Computed properties of MnCo4Ga3 (R-3m)

The starting structure is a guess, made by putting other elements into another crystal's structure, and relaxing or resizing it with learned potentials.

We optimised the atoms and lattice with plane-wave r2SCAN in our DFT code, keeping the symmetry. For comparison we relaxed it with the hybrid HSE06 (our DFT code) and PBEsol (our DFT code).

Computing times, on virtual CPUs of a shared AMD EPYC server
Method | k-points | One run
r2SCAN (our DFT code) | 11×11×11 | 2.1 min on 2 CPUs
PBEsol (our DFT code) | 11×11×11 | 2.1 min on 1 CPU
v2-sregTM (VASP) | 11×11×11 | not given
r2SCAN+rVV10 (our DFT code) | 11×11×11 | 68 s on 2 CPUs
HISS (our DFT code) | 9×9×9 | 84 s on 16 CPUs
HSE06 (our DFT code) | 9×9×9 | 78 s on 16 CPUs
PBEsol+DMFT (w2dynamics) | 10×10×10 | not given
One run is the wall time to compute the 8-atom cell from scratch, at fixed geometry with those k-points, plus any analysis of its bands, orbitals and charges, which differs between methods. DMFT's k-points and times are for primitive cells, which can have fewer atoms, and one run covers its bands and all the iterations of its loop.

r2SCAN tends to overstate a metal's moments. The formation energy's elemental references include antiferromagnetic fcc Mn. HSE06 tends to make a metal's bands too wide and its moments too large, so a GGA is often nearer to measurement. The density of states is a broadened average over interpolated bands, and can be 20% or more from the value at the Fermi level itself. Bulk MnCo4Ga3 was computed with parallel spins. At its relaxed geometry under PBEsol, the lower of two antiparallel starts ends about 15 meV per magnetic atom higher, and no other order was tried. That test may not hold for r2SCAN, which finds much larger moments. A review of the runs doubts the spin moment per atom, volume per atom and density of states from HSE06 (our DFT code), as the run may have ended in a false, metastable or unconverged electronic or spin state.

{"space_group": "R-3m (No. 166, hexagonal axes)", "abc_angstrom": [4.034, 4.034, 19.806], "angles": [90, 90, 120], "sites": [["Mn", "3a", 0, 0, 0], ["Co", "6c", 0, 0, 0.1266], ["Co", "6c", 0, 0, 0.3768], ["Ga", "3b", 0, 0, 0.5], ["Ga", "6c", 0, 0, 0.2536]]}

At 0 K, r2SCAN finds no imaginary vibration at the zone centre.

Property | Method and value
Formation energy (eV/atom) | r2SCAN gives −0.224, PBEsol gives −0.283
Spin moment per atom (μB) | r2SCAN gives 0.72, HSE06 gives 1.33, PBEsol gives 0.56
Volume per atom (Å³) | r2SCAN gives 11.63, PBEsol gives 11.36
Bulk modulus (GPa) | PBEsol gives 204
Density of states at E_F (states/eV per atom) | r2SCAN gives 0.54, HSE06 gives 0.37, PBEsol gives 0.53

It has no band gap in r2SCAN, and the states at the Fermi level are mainly Co d. It has none in HISS or HSE06 either. Dynamical mean-field theory (PBEsol+DMFT in w2dynamics; U = 7.3 eV and J = 0.88 eV on Co d; U = 6 eV and J = 0.76 eV on Mn d) describes the paramagnet at 600 K. Such results depend on U and J. The paramagnet is a metal whose carriers scatter off the localised d electrons of Mn, so no mass enhancement is given. It has unscreened d moments of up to 3.4 μB.